Relaxed structures from a DFT study of the etch step *InCl2 + Cl2(g) → *InCl2-Cl + Cl (on 1 As and 1 In) (Cl2 splitting its Cl-Cl bond; once the site has reacted with 2 Cl2) on bare In0.5Ga0.5As(110)

They can include metastable forms and reference structures, such as a clean host or a free molecule. Learned potentials proposed many of the starting structures, and made any amorphous part.

A slab (As30Cl2Ga15In15), relaxed in r2SCAN+rVV10 with the first 24 atoms held:
62
Lattice="10.1604 0 0 -0.0606 14.3474 0 0 0 22.5" pbc="T T F"
As 9.29 2.441 6
As 2.495 7.223 6.001
As 5.863 12.005 6.002
As 2.868 0.101 6.187
As 6.235 4.884 6.186
As 9.6 9.665 6.185
In 0.324 0.246 6.726
In 3.692 5.027 6.726
In 7.057 9.808 6.729
Ga 7.025 2.679 6.833
Ga 0.23 7.46 6.834
Ga 3.598 12.243 6.835
As 5.894 1.146 8.337
In 0.028 3.471 8.277
As 9.26 5.927 8.338
In 3.393 8.253 8.278
As 2.467 10.711 8.339
In 6.761 13.036 8.279
Ga 3.418 1.101 8.382
Ga 6.785 5.884 8.382
Ga -0.008 10.668 8.379
As 2.648 3.445 8.492
As 6.013 8.226 8.495
As 9.381 13.01 8.493
As 5.926 4.775 10.443
As 9.295 9.553 10.435
As 2.498 14.314 10.424
As 9.452 2.235 10.481
In 6.828 2.316 10.481
Ga 3.443 4.698 10.484
In 0.052 7.095 10.489
As 2.68 7.06 10.543
Ga 6.811 9.476 10.494
As 6.059 11.848 10.548
In 3.432 11.858 10.496
Ga 0.027 14.225 10.498
Ga 0.113 3.502 12.415
As 2.558 3.502 12.473
As 5.913 8.326 12.506
As 9.302 13.14 12.516
As 6.025 1 12.599
As 9.429 5.797 12.635
Ga 3.442 8.257 12.601
As 2.634 10.598 12.648
Ga 6.84 13.006 12.628
In 3.379 1.007 12.703
In 6.799 5.859 12.7
In -0.001 10.647 12.693
Ga 6.907 2.638 14.126
Ga 0.334 7.381 14.143
Ga 3.74 12.159 14.156
In 3.618 5.045 14.262
In 7.067 9.843 14.28
As 9.351 2.284 14.365
In 0.235 14.116 14.701
As 2.674 7.397 14.792
As 6.068 12.178 14.821
As 6.103 4.702 15.013
As 9.536 9.438 14.979
As 2.807 14.223 15.015
Cl 10 3.691 15.948
Cl 9.199 13.164 16.518

A slab (As30Cl2Ga15In15), relaxed in r2SCAN+rVV10 with the first 24 atoms held:
62
Lattice="10.1604 0 0 -0.0606 14.3474 0 0 0 22.5" pbc="T T F"
As 9.29 2.441 6
As 2.495 7.223 6.001
As 5.863 12.005 6.002
As 2.868 0.101 6.187
As 6.235 4.884 6.186
As 9.6 9.665 6.185
In 0.324 0.246 6.726
In 3.692 5.027 6.726
In 7.057 9.808 6.729
Ga 7.025 2.679 6.833
Ga 0.23 7.46 6.834
Ga 3.598 12.243 6.835
As 5.894 1.146 8.337
In 0.028 3.471 8.277
As 9.26 5.927 8.338
In 3.393 8.253 8.278
As 2.467 10.711 8.339
In 6.761 13.036 8.279
Ga 3.418 1.101 8.382
Ga 6.785 5.884 8.382
Ga -0.008 10.668 8.379
As 2.648 3.445 8.492
As 6.013 8.226 8.495
As 9.381 13.01 8.493
As 5.923 4.768 10.445
As 9.305 9.561 10.447
As 2.473 14.298 10.377
In 6.837 2.303 10.503
As 9.461 2.272 10.532
Ga 3.437 4.692 10.487
In 0.049 7.092 10.491
As 2.677 7.051 10.527
Ga 6.819 9.473 10.493
As 6.061 11.845 10.548
In 3.442 11.862 10.472
Ga -0.012 14.262 10.493
In 3.462 1.113 12.523
As 2.509 3.538 12.484
As 5.916 8.328 12.5
As 9.309 13.135 12.511
Ga 0.039 3.42 12.609
As 9.435 5.783 12.623
Ga 3.448 8.217 12.584
As 2.631 10.559 12.596
Ga 6.837 13.02 12.609
As 6.077 1.023 12.675
In 6.809 5.86 12.7
In -0.009 10.653 12.725
Ga 0.325 7.376 14.121
Ga 3.851 11.979 14.11
Ga 7.1 2.647 14.187
In 3.658 5.038 14.255
In 7.076 9.822 14.288
As 2.47 13.987 14.528
In 9.983 0.143 14.677
As 9.445 2.677 14.825
As 2.669 7.386 14.774
As 6.11 12.183 14.854
As 6.12 4.701 14.989
As 9.543 9.429 14.994
Cl 3.605 0.744 16.115
Cl 9.234 13.091 16.474

A slab (As30Cl2Ga15In15), relaxed in r2SCAN+rVV10 with the first 24 atoms held:
62
Lattice="10.1604 0 0 -0.0606 14.3474 0 0 0 25" pbc="T T F"
As 9.29 2.441 6
As 2.495 7.223 6.001
As 5.863 12.005 6.002
As 2.868 0.101 6.187
As 6.235 4.884 6.186
As 9.6 9.665 6.185
In 0.324 0.246 6.726
In 3.692 5.027 6.726
In 7.057 9.808 6.729
Ga 7.025 2.679 6.833
Ga 0.23 7.46 6.834
Ga 3.598 12.243 6.835
As 5.894 1.146 8.337
In 0.028 3.471 8.277
As 9.26 5.927 8.338
In 3.393 8.253 8.278
As 2.467 10.711 8.339
In 6.761 13.036 8.279
Ga 3.418 1.101 8.382
Ga 6.785 5.884 8.382
Ga -0.008 10.668 8.379
As 2.648 3.445 8.492
As 6.013 8.226 8.495
As 9.381 13.01 8.493
As 5.927 4.771 10.441
As 9.296 9.554 10.436
As 2.499 14.313 10.425
As 9.453 2.23 10.481
In 6.83 2.311 10.484
Ga 3.443 4.696 10.482
In 0.05 7.094 10.489
As 2.678 7.059 10.543
Ga 6.811 9.475 10.494
As 6.056 11.847 10.548
In 3.427 11.855 10.499
Ga 0.027 14.222 10.5
Ga 0.111 3.493 12.417
As 2.557 3.499 12.471
As 5.907 8.322 12.505
As 9.303 13.133 12.515
As 6.025 0.995 12.6
As 9.427 5.79 12.633
Ga 3.437 8.253 12.605
Ga 6.841 13.002 12.625
In 3.38 1.006 12.705
In 6.797 5.858 12.697
In -0.001 10.64 12.7
As 2.634 10.594 12.654
Ga 6.905 2.632 14.128
Ga 0.329 7.374 14.14
Ga 3.739 12.158 14.161
In 3.613 5.039 14.265
In 7.06 9.838 14.281
As 9.349 2.278 14.367
In 0.233 14.109 14.701
As 2.668 7.389 14.795
As 6.068 12.176 14.817
As 6.1 4.698 15.008
As 9.528 9.429 14.98
As 2.805 14.22 15.015
Cl 9.999 3.697 15.937
Cl 9.197 13.163 16.519

A slab (As30Cl4Ga15In15), relaxed in r2SCAN+rVV10 with the first 24 atoms held:
64
Lattice="10.1604 0 0 -0.0606 14.3474 0 0 0 25" pbc="T T F"
As 9.29 2.441 6
As 2.495 7.223 6.001
As 5.863 12.005 6.002
As 2.868 0.101 6.187
As 6.235 4.884 6.186
As 9.6 9.665 6.185
In 0.324 0.246 6.726
In 3.692 5.027 6.726
In 7.057 9.808 6.729
Ga 7.025 2.679 6.833
Ga 0.23 7.46 6.834
Ga 3.598 12.243 6.835
As 5.894 1.146 8.337
In 0.028 3.471 8.277
As 9.26 5.927 8.338
In 3.393 8.253 8.278
As 2.467 10.711 8.339
In 6.761 13.036 8.279
Ga 3.418 1.101 8.382
Ga 6.785 5.884 8.382
Ga -0.008 10.668 8.379
As 2.648 3.445 8.492
As 6.013 8.226 8.495
As 9.381 13.01 8.493
As 2.438 14.259 10.339
As 5.916 4.765 10.443
As 9.449 2.206 10.466
In 6.83 2.309 10.487
Ga 3.433 4.701 10.478
In 0.033 7.127 10.485
As 2.664 7.05 10.526
Ga 6.834 9.479 10.493
As 9.317 9.607 10.48
In 3.48 11.848 10.482
As 6.109 11.862 10.578
Ga -0.048 14.166 10.568
Ga 0.08 3.467 12.398
In 3.397 1.072 12.465
As 2.525 3.525 12.476
As 5.908 8.313 12.493
As 6.017 0.955 12.587
As 9.412 5.77 12.591
Ga 3.436 8.208 12.586
As 2.603 10.544 12.588
In 6.784 5.844 12.703
Ga 6.982 13.005 12.659
In -0.042 10.79 12.771
As 9.438 13.35 12.779
Ga 6.807 2.606 14.131
Ga 0.318 7.336 14.107
Ga 3.897 11.906 14.073
In 3.605 5.025 14.294
In 7.093 9.788 14.28
As 9.272 2.385 14.439
As 2.649 13.993 14.593
As 2.652 7.376 14.776
As 6.133 12.138 14.853
As 6.081 4.694 15.017
As 9.55 9.387 14.971
In 0.269 0.218 15.618
Cl 9.678 4.061 15.827
Cl 4.127 0.674 15.947
Cl 9.128 12.673 16.317
Cl 0.966 1.293 17.607

A slab (As30Cl4Ga15In15), relaxed in r2SCAN+rVV10 with the first 24 atoms held:
64
Lattice="10.1604 0 0 -0.0606 14.3474 0 0 0 27.5" pbc="T T F"
As 9.29 2.441 6
As 2.495 7.223 6.001
As 5.863 12.005 6.002
As 2.868 0.101 6.187
As 6.235 4.884 6.186
As 9.6 9.665 6.185
In 0.324 0.246 6.726
In 3.692 5.027 6.726
In 7.057 9.808 6.729
Ga 7.025 2.679 6.833
Ga 0.23 7.46 6.834
Ga 3.598 12.243 6.835
As 5.894 1.146 8.337
In 0.028 3.471 8.277
As 9.26 5.927 8.338
In 3.393 8.253 8.278
As 2.467 10.711 8.339
In 6.761 13.036 8.279
Ga 3.418 1.101 8.382
Ga 6.785 5.884 8.382
Ga -0.008 10.668 8.379
As 2.648 3.445 8.492
As 6.013 8.226 8.495
As 9.381 13.01 8.493
As 2.438 14.259 10.338
As 5.915 4.768 10.444
As 9.448 2.206 10.467
In 6.83 2.311 10.486
Ga 3.433 4.699 10.478
As 2.663 7.049 10.526
In 0.032 7.127 10.485
Ga 6.832 9.478 10.493
As 9.316 9.608 10.482
In 3.478 11.849 10.482
As 6.107 11.86 10.579
Ga -0.048 14.167 10.567
Ga 0.082 3.466 12.396
In 3.399 1.073 12.464
As 2.526 3.525 12.477
As 5.906 8.314 12.494
As 6.018 0.957 12.587
As 9.411 5.769 12.591
Ga 3.435 8.205 12.585
As 2.602 10.541 12.586
In 6.783 5.846 12.706
Ga 6.98 13.005 12.659
In -0.042 10.788 12.773
As 9.436 13.346 12.777
Ga 6.806 2.608 14.129
Ga 0.315 7.331 14.108
Ga 3.894 11.904 14.069
In 3.604 5.025 14.297
In 7.093 9.789 14.282
As 9.271 2.385 14.436
As 2.645 13.989 14.587
As 2.65 7.376 14.776
As 6.128 12.138 14.852
As 6.079 4.694 15.018
As 9.55 9.384 14.972
In 0.255 0.204 15.601
Cl 9.687 4.053 15.83
Cl 4.118 0.666 15.945
Cl 9.126 12.654 16.313
Cl 0.948 1.279 17.594

A slab (As30Cl6Ga15In15), relaxed in r2SCAN+rVV10 with the first 24 atoms held:
66
Lattice="10.1604 0 0 -0.0606 14.3474 0 0 0 27.5" pbc="T T F"
As 9.29 2.441 6
As 2.495 7.223 6.001
As 5.863 12.005 6.002
As 2.868 0.101 6.187
As 6.235 4.884 6.186
As 9.6 9.665 6.185
In 0.324 0.246 6.726
In 3.692 5.027 6.726
In 7.057 9.808 6.729
Ga 7.025 2.679 6.833
Ga 0.23 7.46 6.834
Ga 3.598 12.243 6.835
As 5.894 1.146 8.337
In 0.028 3.471 8.277
As 9.26 5.927 8.338
In 3.393 8.253 8.278
As 2.467 10.711 8.339
In 6.761 13.036 8.279
Ga 3.418 1.101 8.382
Ga 6.785 5.884 8.382
Ga -0.008 10.668 8.379
As 2.648 3.445 8.492
As 6.013 8.226 8.495
As 9.381 13.01 8.493
As 5.915 4.762 10.437
As 2.451 14.289 10.361
As 9.453 2.233 10.494
In 6.827 2.309 10.49
Ga 3.431 4.674 10.519
As 2.668 7.025 10.502
In 0.043 7.107 10.489
Ga 6.825 9.46 10.495
As 9.306 9.583 10.46
In 3.469 11.872 10.465
Ga -0.023 14.217 10.529
As 6.096 11.847 10.566
Ga 0.131 3.495 12.422
In 3.383 1.127 12.497
Ga 3.434 8.173 12.549
As 5.904 8.288 12.474
As 2.592 10.507 12.516
As 5.999 0.957 12.593
As 2.562 3.59 12.591
As 9.422 5.781 12.606
In 6.785 5.82 12.701
Ga 6.892 12.987 12.659
As 9.373 13.244 12.67
In -0.039 10.697 12.755
Ga 3.859 11.837 14.024
Ga 6.776 2.628 14.121
Ga 0.353 7.338 14.118
In 7.078 9.757 14.268
As 9.24 2.397 14.423
As 2.625 13.928 14.545
In 3.542 4.995 14.623
As 2.682 7.452 14.74
As 6.079 12.095 14.843
As 6.12 4.717 15.002
As 9.534 9.374 14.98
In 0.01 14.31 15.124
Cl 9.538 4.025 15.868
Cl 4.071 0.464 16.009
Cl 9.013 12.602 16.328
Cl 2.934 4.538 17.036
Cl 1.802 2.463 17.415
Cl 0.674 0.61 17.662

A slab (As30Cl6Ga15In15), relaxed in r2SCAN+rVV10 with the first 24 atoms held:
66
Lattice="10.1604 0 0 -0.0606 14.3474 0 0 0 27.5" pbc="T T F"
As 9.29 2.441 6
As 2.495 7.223 6.001
As 5.863 12.005 6.002
As 2.868 0.101 6.187
As 6.235 4.884 6.186
As 9.6 9.665 6.185
In 0.324 0.246 6.726
In 3.692 5.027 6.726
In 7.057 9.808 6.729
Ga 7.025 2.679 6.833
Ga 0.23 7.46 6.834
Ga 3.598 12.243 6.835
As 5.894 1.146 8.337
In 0.028 3.471 8.277
As 9.26 5.927 8.338
In 3.393 8.253 8.278
As 2.467 10.711 8.339
In 6.761 13.036 8.279
Ga 3.418 1.101 8.382
Ga 6.785 5.884 8.382
Ga -0.008 10.668 8.379
As 2.648 3.445 8.492
As 6.013 8.226 8.495
As 9.381 13.01 8.493
As 5.936 4.765 10.438
As 2.466 14.285 10.373
As 9.441 2.235 10.484
In 6.807 2.293 10.531
Ga 3.463 4.698 10.474
As 2.666 7.042 10.52
In 0.036 7.105 10.49
Ga 6.81 9.47 10.5
As 9.297 9.573 10.451
In 3.452 11.854 10.474
Ga -0.014 14.229 10.517
As 6.069 11.852 10.563
Ga 0.16 3.505 12.385
In 3.477 1.096 12.501
As 2.589 3.549 12.485
As 5.914 8.293 12.486
As 9.408 5.775 12.606
Ga 3.446 8.193 12.576
As 2.606 10.526 12.573
Ga 6.803 13.033 12.649
As 9.288 13.159 12.574
As 6.081 1.045 12.711
In 6.767 5.803 12.734
In -0.038 10.655 12.744
Ga 0.315 7.335 14.122
Ga 3.854 11.889 14.099
In 3.647 5.05 14.335
In 7.056 9.787 14.286
As 9.329 2.446 14.366
As 2.5 13.928 14.492
Ga 6.803 2.463 14.63
As 2.651 7.398 14.773
As 6.088 12.139 14.882
In 10.02 14.299 14.876
As 9.521 9.383 14.991
As 6.108 4.75 15.057
Cl 10.059 3.846 15.904
Cl 3.645 0.622 16.104
Cl 6.847 1.291 16.482
Cl 9.26 12.762 16.493
Cl 1.276 1.108 17.719
Cl 9.733 1.418 18.739

A slab (As30Cl6Ga15In15), relaxed in r2SCAN+rVV10 with the first 24 atoms held:
66
Lattice="10.1604 0 0 -0.0606 14.3474 0 0 0 27.5" pbc="T T F"
As 9.29 2.441 6
As 2.495 7.223 6.001
As 5.863 12.005 6.002
As 2.868 0.101 6.187
As 6.235 4.884 6.186
As 9.6 9.665 6.185
In 0.324 0.246 6.726
In 3.692 5.027 6.726
In 7.057 9.808 6.729
Ga 7.025 2.679 6.833
Ga 0.23 7.46 6.834
Ga 3.598 12.243 6.835
As 5.894 1.146 8.337
In 0.028 3.471 8.277
As 9.26 5.927 8.338
In 3.393 8.253 8.278
As 2.467 10.711 8.339
In 6.761 13.036 8.279
Ga 3.418 1.101 8.382
Ga 6.785 5.884 8.382
Ga -0.008 10.668 8.379
As 2.648 3.445 8.492
As 6.013 8.226 8.495
As 9.381 13.01 8.493
As 5.939 4.739 10.415
As 2.453 14.284 10.357
As 9.448 2.203 10.462
In 6.815 2.273 10.537
Ga 3.473 4.695 10.468
As 2.664 7.045 10.525
In 0.034 7.134 10.471
Ga 6.822 9.487 10.478
As 9.292 9.6 10.467
In 3.447 11.865 10.483
As 6.08 11.866 10.616
Ga -0.035 14.167 10.563
Ga 0.216 3.509 12.301
As 5.879 8.216 12.403
As 2.633 3.51 12.459
In 3.398 0.997 12.56
As 9.416 5.761 12.555
Ga 3.406 8.196 12.6
As 2.519 10.529 12.557
Ga 7.042 13.191 12.566
As 6.034 1.054 12.727
In 6.771 5.735 12.713
In 10.043 10.793 12.746
As 9.469 13.373 12.784
Ga 0.336 7.262 14.109
Ga 3.483 12.091 14.087
As 9.427 2.504 14.333
In 3.662 4.997 14.329
In 7.146 9.455 14.257
As 5.891 11.811 14.404
Ga 6.926 2.489 14.531
As 2.324 14.14 14.725
As 2.663 7.35 14.786
As 9.58 9.338 14.992
As 6.13 4.722 15.066
Cl 9.92 4.138 15.766
Cl 3.894 0.86 15.954
In 9.77 0.519 16.065
Cl 9.381 12.532 16.188
Cl 7.202 1.266 16.476
Cl 5.958 12.383 16.509
Cl 0.714 1.286 17.976

A slab (As30Cl6Ga15In15), relaxed in r2SCAN+rVV10 with the first 24 atoms held:
66
Lattice="10.1604 0 0 -0.0606 14.3474 0 0 0 27.5" pbc="T T F"
As 9.29 2.441 6
As 2.495 7.223 6.001
As 5.863 12.005 6.002
As 2.868 0.101 6.187
As 6.235 4.884 6.186
As 9.6 9.665 6.185
In 0.324 0.246 6.726
In 3.692 5.027 6.726
In 7.057 9.808 6.729
Ga 7.025 2.679 6.833
Ga 0.23 7.46 6.834
Ga 3.598 12.243 6.835
As 5.894 1.146 8.337
In 0.028 3.471 8.277
As 9.26 5.927 8.338
In 3.393 8.253 8.278
As 2.467 10.711 8.339
In 6.761 13.036 8.279
Ga 3.418 1.101 8.382
Ga 6.785 5.884 8.382
Ga -0.008 10.668 8.379
As 2.648 3.445 8.492
As 6.013 8.226 8.495
As 9.381 13.01 8.493
As 5.904 4.769 10.429
In 0.073 7.16 10.423
Ga 0.064 14.278 10.442
As 2.525 14.297 10.426
In 6.834 2.329 10.474
As 9.457 2.251 10.539
Ga 3.426 4.696 10.495
As 2.684 7.071 10.547
Ga 6.799 9.454 10.512
As 9.3 9.615 10.48
In 3.403 11.82 10.522
As 6.035 11.832 10.539
As 9.27 12.985 12.34
As 9.367 5.809 12.448
As 2.572 3.496 12.474
Ga 0.146 3.551 12.452
As 5.869 8.256 12.48
As 6.114 1.035 12.611
Ga 6.796 12.991 12.612
In 3.458 1.023 12.666
In 6.735 5.79 12.729
Ga 3.4 8.184 12.677
As 2.718 10.596 12.739
In 0.084 10.52 12.845
Cl 9.875 14.241 14.085
Ga 0.244 7.159 14.168
In 7.081 9.71 14.236
Ga 3.943 12.153 14.195
Ga 6.774 2.655 14.285
In 3.417 4.872 14.514
As 9.298 2.87 14.706
As 2.578 7.311 14.817
As 6.264 12.091 14.83
As 5.972 4.753 15.042
As 9.492 9.254 15.039
As 2.906 14.219 15.012
Cl 9.368 4.954 15.675
Cl 4.857 0.693 15.935
Cl 2.546 3.376 16.519
In 0.371 2.26 17.024
Cl 0.521 14.329 17.513
Cl 9.578 3.379 18.828

A slab (As30Cl6Ga15In15), relaxed in r2SCAN+rVV10 with the first 24 atoms held:
66
Lattice="10.1604 0 0 -0.0606 14.3474 0 0 0 27.5" pbc="T T F"
As 9.29 2.441 6
As 2.495 7.223 6.001
As 5.863 12.005 6.002
As 2.868 0.101 6.187
As 6.235 4.884 6.186
As 9.6 9.665 6.185
In 0.324 0.246 6.726
In 3.692 5.027 6.726
In 7.057 9.808 6.729
Ga 7.025 2.679 6.833
Ga 0.23 7.46 6.834
Ga 3.598 12.243 6.835
As 5.894 1.146 8.337
In 0.028 3.471 8.277
As 9.26 5.927 8.338
In 3.393 8.253 8.278
As 2.467 10.711 8.339
In 6.761 13.036 8.279
Ga 3.418 1.101 8.382
Ga 6.785 5.884 8.382
Ga -0.008 10.668 8.379
As 2.648 3.445 8.492
As 6.013 8.226 8.495
As 9.381 13.01 8.493
As 5.939 4.76 10.435
In 0.07 7.167 10.428
Ga 0.057 14.283 10.437
As 2.519 14.315 10.42
As 9.442 2.253 10.545
Ga 3.47 4.686 10.482
As 2.688 7.052 10.535
Ga 6.798 9.465 10.506
As 9.297 9.627 10.483
In 3.378 11.839 10.499
As 5.995 11.827 10.517
In 6.795 2.284 10.551
As 9.183 12.961 12.278
Ga 0.227 3.565 12.405
As 2.645 3.477 12.48
As 9.41 5.808 12.475
As 5.904 8.278 12.482
Ga 3.433 8.209 12.617
Ga 6.711 13.002 12.583
In 3.462 0.964 12.7
In 6.778 5.801 12.728
As 2.704 10.58 12.688
As 6.112 1.058 12.758
In 0.076 10.537 12.856
Cl 9.57 0.012 13.98
Ga 0.278 7.184 14.176
Ga 3.9 12.111 14.186
In 3.639 5.039 14.303
In 7.069 9.751 14.272
Ga 6.942 2.574 14.562
As 9.466 2.868 14.644
As 2.626 7.361 14.786
As 6.208 12.136 14.842
As 2.481 13.986 14.811
As 6.088 4.784 15.063
As 9.497 9.27 15.051
Cl 9.673 4.842 15.756
Cl 3.951 0.734 16.138
Cl 7.056 1.404 16.619
In 9.585 1.479 16.954
Cl 10.057 13.587 17.341
Cl -0.003 2.872 18.725

A slab (As30Cl6Ga15In15), relaxed in r2SCAN+rVV10 with the first 24 atoms held:
66
Lattice="10.1604 0 0 -0.0606 14.3474 0 0 0 27.5" pbc="T T F"
As 9.29 2.441 6
As 2.495 7.223 6.001
As 5.863 12.005 6.002
As 2.868 0.101 6.187
As 6.235 4.884 6.186
As 9.6 9.665 6.185
In 0.324 0.246 6.726
In 3.692 5.027 6.726
In 7.057 9.808 6.729
Ga 7.025 2.679 6.833
Ga 0.23 7.46 6.834
Ga 3.598 12.243 6.835
As 5.894 1.146 8.337
In 0.028 3.471 8.277
As 9.26 5.927 8.338
In 3.393 8.253 8.278
As 2.467 10.711 8.339
In 6.761 13.036 8.279
Ga 3.418 1.101 8.382
Ga 6.785 5.884 8.382
Ga -0.008 10.668 8.379
As 2.648 3.445 8.492
As 6.013 8.226 8.495
As 9.381 13.01 8.493
As 2.444 14.259 10.337
As 5.913 4.763 10.439
As 9.437 2.19 10.458
In 6.813 2.301 10.506
Ga 3.433 4.699 10.475
As 2.661 7.046 10.523
In 0.03 7.136 10.48
Ga 6.829 9.486 10.493
As 9.314 9.614 10.484
In 3.481 11.847 10.481
As 6.106 11.869 10.583
Ga -0.041 14.156 10.575
Ga 0.097 3.505 12.321
In 3.424 1.073 12.455
As 2.536 3.524 12.482
As 5.909 8.321 12.487
As 6.045 0.976 12.633
As 9.391 5.772 12.579
Ga 3.44 8.2 12.578
As 2.604 10.53 12.579
In 6.757 5.845 12.702
Ga 6.965 13.009 12.679
In -0.039 10.78 12.784
As 9.424 13.335 12.781
Ga 0.32 7.315 14.097
Ga 3.906 11.88 14.065
Ga 6.784 2.564 14.3
In 3.615 5.028 14.31
In 7.096 9.785 14.289
As 9.355 2.371 14.439
As 2.643 13.958 14.536
As 2.65 7.376 14.77
As 6.13 12.13 14.874
As 6.094 4.738 15.026
As 9.554 9.359 14.97
In 0.285 0.12 15.586
Cl 9.9 4.038 15.781
Cl 4.07 0.631 15.927
Cl 9.197 12.534 16.282
Cl 7.544 1.467 16.388
Cl 0.932 1.181 17.599
Cl 6.415 0.997 18.154

A slab (As30Cl6Ga15In15), relaxed in r2SCAN+rVV10 with the first 24 atoms held:
66
Lattice="10.1604 0 0 -0.0606 14.3474 0 0 0 27.5" pbc="T T F"
As 9.29 2.441 6
As 2.495 7.223 6.001
As 5.863 12.005 6.002
As 2.868 0.101 6.187
As 6.235 4.884 6.186
As 9.6 9.665 6.185
In 0.324 0.246 6.726
In 3.692 5.027 6.726
In 7.057 9.808 6.729
Ga 7.025 2.679 6.833
Ga 0.23 7.46 6.834
Ga 3.598 12.243 6.835
As 5.894 1.146 8.337
In 0.028 3.471 8.277
As 9.26 5.927 8.338
In 3.393 8.253 8.278
As 2.467 10.711 8.339
In 6.761 13.036 8.279
Ga 3.418 1.101 8.382
Ga 6.785 5.884 8.382
Ga -0.008 10.668 8.379
As 2.648 3.445 8.492
As 6.013 8.226 8.495
As 9.381 13.01 8.493
As 2.436 14.262 10.342
As 5.916 4.776 10.448
As 9.448 2.207 10.471
In 6.829 2.319 10.484
Ga 3.432 4.708 10.475
In 0.034 7.124 10.49
As 2.665 7.059 10.53
Ga 6.84 9.46 10.5
As 9.323 9.607 10.489
In 3.463 11.848 10.484
As 6.092 11.839 10.559
Ga -0.052 14.164 10.565
Ga 0.086 3.462 12.405
In 3.393 1.085 12.465
As 2.53 3.534 12.47
As 5.902 8.319 12.508
As 6.014 0.955 12.585
As 9.416 5.768 12.601
Ga 3.428 8.211 12.601
As 2.618 10.553 12.587
Ga 6.998 13.024 12.565
In 6.79 5.85 12.716
In -0.026 10.79 12.784
As 9.44 13.351 12.784
Ga 6.831 2.587 14.138
Ga 0.326 7.329 14.122
Ga 3.852 11.9 14.152
In 3.615 5.025 14.294
In 7.112 9.807 14.275
As 9.298 2.362 14.456
As 2.656 14.038 14.603
As 2.661 7.371 14.793
As 6.173 12.182 14.827
As 6.09 4.675 15.017
As 9.558 9.386 14.984
In 0.324 0.251 15.72
Cl 9.691 4.053 15.834
Cl 4.145 0.669 15.976
Cl 4.023 10.876 16.325
Cl 9.175 12.691 16.343
Cl 2.239 10.231 17.362
Cl 0.999 1.345 17.697

A slab (As30Cl6Ga15In15), relaxed in r2SCAN+rVV10 with the first 24 atoms held:
66
Lattice="10.1604 0 0 -0.0606 14.3474 0 0 0 27.5" pbc="T T F"
As 9.29 2.441 6
As 2.495 7.223 6.001
As 5.863 12.005 6.002
As 2.868 0.101 6.187
As 6.235 4.884 6.186
As 9.6 9.665 6.185
In 0.324 0.246 6.726
In 3.692 5.027 6.726
In 7.057 9.808 6.729
Ga 7.025 2.679 6.833
Ga 0.23 7.46 6.834
Ga 3.598 12.243 6.835
As 5.894 1.146 8.337
In 0.028 3.471 8.277
As 9.26 5.927 8.338
In 3.393 8.253 8.278
As 2.467 10.711 8.339
In 6.761 13.036 8.279
Ga 3.418 1.101 8.382
Ga 6.785 5.884 8.382
Ga -0.008 10.668 8.379
As 2.648 3.445 8.492
As 6.013 8.226 8.495
As 9.381 13.01 8.493
As 2.441 14.256 10.334
As 5.911 4.767 10.442
As 9.45 2.215 10.467
In 6.832 2.316 10.479
Ga 3.429 4.688 10.496
As 2.661 7.038 10.519
In 0.032 7.133 10.482
Ga 6.828 9.469 10.499
As 9.313 9.611 10.481
In 3.481 11.844 10.482
As 6.11 11.857 10.58
Ga -0.038 14.183 10.558
Ga 0.086 3.5 12.383
In 3.395 1.082 12.451
As 2.525 3.535 12.513
As 5.897 8.295 12.491
As 6.011 0.952 12.567
As 9.398 5.793 12.585
Ga 3.425 8.17 12.587
As 2.61 10.517 12.576
In 6.765 5.825 12.718
Ga 6.967 13.004 12.666
In -0.03 10.769 12.774
As 9.434 13.328 12.762
Ga 3.917 11.869 14.05
Ga 6.758 2.617 14.106
Ga 0.315 7.339 14.112
In 7.093 9.768 14.269
As 9.219 2.436 14.389
In 3.536 4.966 14.453
As 2.684 13.955 14.552
As 2.641 7.377 14.782
As 6.141 12.117 14.854
As 6.062 4.687 15.027
As 9.545 9.391 14.98
In 0.239 0.208 15.378
Cl 9.586 4.087 15.805
Cl 4.164 0.614 15.914
Cl 9.141 12.797 16.418
Cl 1.087 1.439 17.316
Cl 2.674 3.756 17.274
Cl 3.745 5.411 17.847

A slab (As30Cl6Ga15In15), relaxed in r2SCAN+rVV10 with the first 24 atoms held:
66
Lattice="10.1604 0 0 -0.0606 14.3474 0 0 0 27.5" pbc="T T F"
As 9.29 2.441 6
As 2.495 7.223 6.001
As 5.863 12.005 6.002
As 2.868 0.101 6.187
As 6.235 4.884 6.186
As 9.6 9.665 6.185
In 0.324 0.246 6.726
In 3.692 5.027 6.726
In 7.057 9.808 6.729
Ga 7.025 2.679 6.833
Ga 0.23 7.46 6.834
Ga 3.598 12.243 6.835
As 5.894 1.146 8.337
In 0.028 3.471 8.277
As 9.26 5.927 8.338
In 3.393 8.253 8.278
As 2.467 10.711 8.339
In 6.761 13.036 8.279
Ga 3.418 1.101 8.382
Ga 6.785 5.884 8.382
Ga -0.008 10.668 8.379
As 2.648 3.445 8.492
As 6.013 8.226 8.495
As 9.381 13.01 8.493
As 5.929 4.731 10.404
As 9.283 9.554 10.442
As 2.488 14.298 10.391
As 9.454 2.233 10.491
In 6.824 2.271 10.545
Ga 3.454 4.703 10.474
In 0.043 7.093 10.492
As 2.669 7.052 10.527
Ga 6.809 9.478 10.481
As 6.033 11.845 10.526
In 3.41 11.85 10.502
Ga 0.006 14.226 10.535
Ga 0.157 3.507 12.401
As 5.867 8.248 12.406
In 3.548 1.105 12.508
As 2.595 3.537 12.471
Ga 6.839 13.111 12.501
As 9.414 5.789 12.622
Ga 3.385 8.21 12.611
As 2.586 10.549 12.598
As 9.295 13.11 12.59
In 6.763 5.778 12.667
In -0.039 10.596 12.732
As 6.143 1.099 12.793
Ga 0.352 7.308 14.166
In 3.644 5.035 14.316
In 7.164 9.46 14.267
As 9.362 2.436 14.386
As 5.883 11.768 14.353
As 2.546 14.031 14.497
Ga 3.417 11.719 14.569
Ga 6.865 2.577 14.733
As 2.672 7.375 14.816
In 10.091 14.292 14.834
As 6.116 4.856 15.023
As 9.583 9.373 15.061
Cl 0.097 3.729 15.933
Cl 3.472 0.745 16.198
Cl 6.522 12.779 16.155
Cl 2.962 10.789 16.458
Cl 6.812 1.688 16.715
Cl 9.81 13.268 16.916
